Relaxed structures: F-43m AgI(110) on F-43m GaN(110)

1 cell of AgI(110) on 2 of GaN(110), with [1-10] along [001]; the film is strained by −2.4% and −2.4% in the plane and +3.3% along its normal. The learned potential PET-MAD placed the film on the substrate, for up to three pairs of terminations. DFT then relaxed up to 6 Å on each side of the interface, with the rest of the substrate held and the rest of the film rigid, and the same atoms of each slab alone.

The interface (8 Ag, 24 Ga, 8 I and 24 N atoms), relaxed in r2SCAN+rVV10:
64
Lattice="0 4.4965 0 -6.359 0 0 0 0 50.4" pbc="T T F"
N -6.356 3.362 6.872
N -3.177 3.362 6.872
Ga -4.767 2.466 7.1
Ga -1.588 2.466 7.1
Ga -6.357 0.015 8.43
Ga -3.178 0.015 8.43
N -4.768 1.116 8.47
N -1.588 1.116 8.47
Ga -4.768 2.258 10.082
Ga -1.589 2.258 10.082
N -6.358 3.382 10.055
N -3.179 3.382 10.055
Ga -3.179 0 11.648
Ga 0 0 11.648
N -4.769 1.124 11.648
N -1.59 1.124 11.648
Ga -4.769 2.248 13.238
Ga -1.59 2.248 13.238
N -3.179 3.372 13.238
N 0 3.372 13.238
Ga -3.179 0 14.827
Ga 0 0 14.827
N -4.769 1.124 14.827
N -1.59 1.124 14.827
Ga -4.769 2.248 16.417
Ga -1.59 2.248 16.417
N -3.179 3.372 16.417
N 0 3.372 16.417
Ga -3.179 0 18.007
Ga 0 0 18.007
N -4.769 1.124 18.007
N -1.59 1.124 18.007
Ga -4.774 2.245 19.598
Ga -1.586 2.248 19.593
N -6.358 3.373 19.598
N -3.181 3.365 19.584
Ga -3.179 0.007 21.148
Ga -0.002 0.001 21.188
N -4.773 1.126 21.187
N -1.588 1.125 21.168
N -3.181 3.341 22.741
Ga -1.576 2.249 22.792
Ga -4.781 2.261 22.797
N -6.358 3.37 22.797
Ga -3.142 0.173 24.1
Ga -0.041 0.121 24.305
N -4.755 1.07 24.328
N -1.602 1.132 24.335
Ag -4.374 1.598 26.43
I -0.064 3.581 26.819
I -3.342 1.64 28.96
Ag -1.683 3.932 29.071
Ag -4.784 1.52 31.379
I -0.119 3.768 31.378
I -3.298 1.52 33.756
Ag -1.605 3.768 33.757
Ag -4.784 1.52 36.136
I -0.119 3.768 36.134
I -3.298 1.52 38.512
Ag -1.605 3.768 38.514
I -0.022 3.771 40.826
Ag -4.561 1.516 41.041
Ag -2.551 3.808 42.059
I -3.338 1.558 43.522

The strained slab of F-43m AgI(110) alone (8 Ag and 8 I atoms), relaxed in r2SCAN+rVV10:
16
Lattice="0 4.4965 0 -6.359 0 0 0 0 30.24" pbc="T T F"
I -0.107 3.803 6.572
Ag -5.711 1.557 8.036
Ag -1.36 3.73 9.022
I -3.182 1.493 9.243
Ag -4.77 1.507 11.553
I -0.105 3.756 11.552
I -3.284 1.507 13.93
Ag -1.591 3.756 13.931
Ag -4.77 1.507 16.309
I -0.105 3.756 16.308
I -3.284 1.507 18.686
Ag -1.591 3.756 18.687
I -0.008 3.758 20.999
Ag -4.547 1.503 21.215
Ag -2.537 3.796 22.233
I -3.324 1.546 23.696
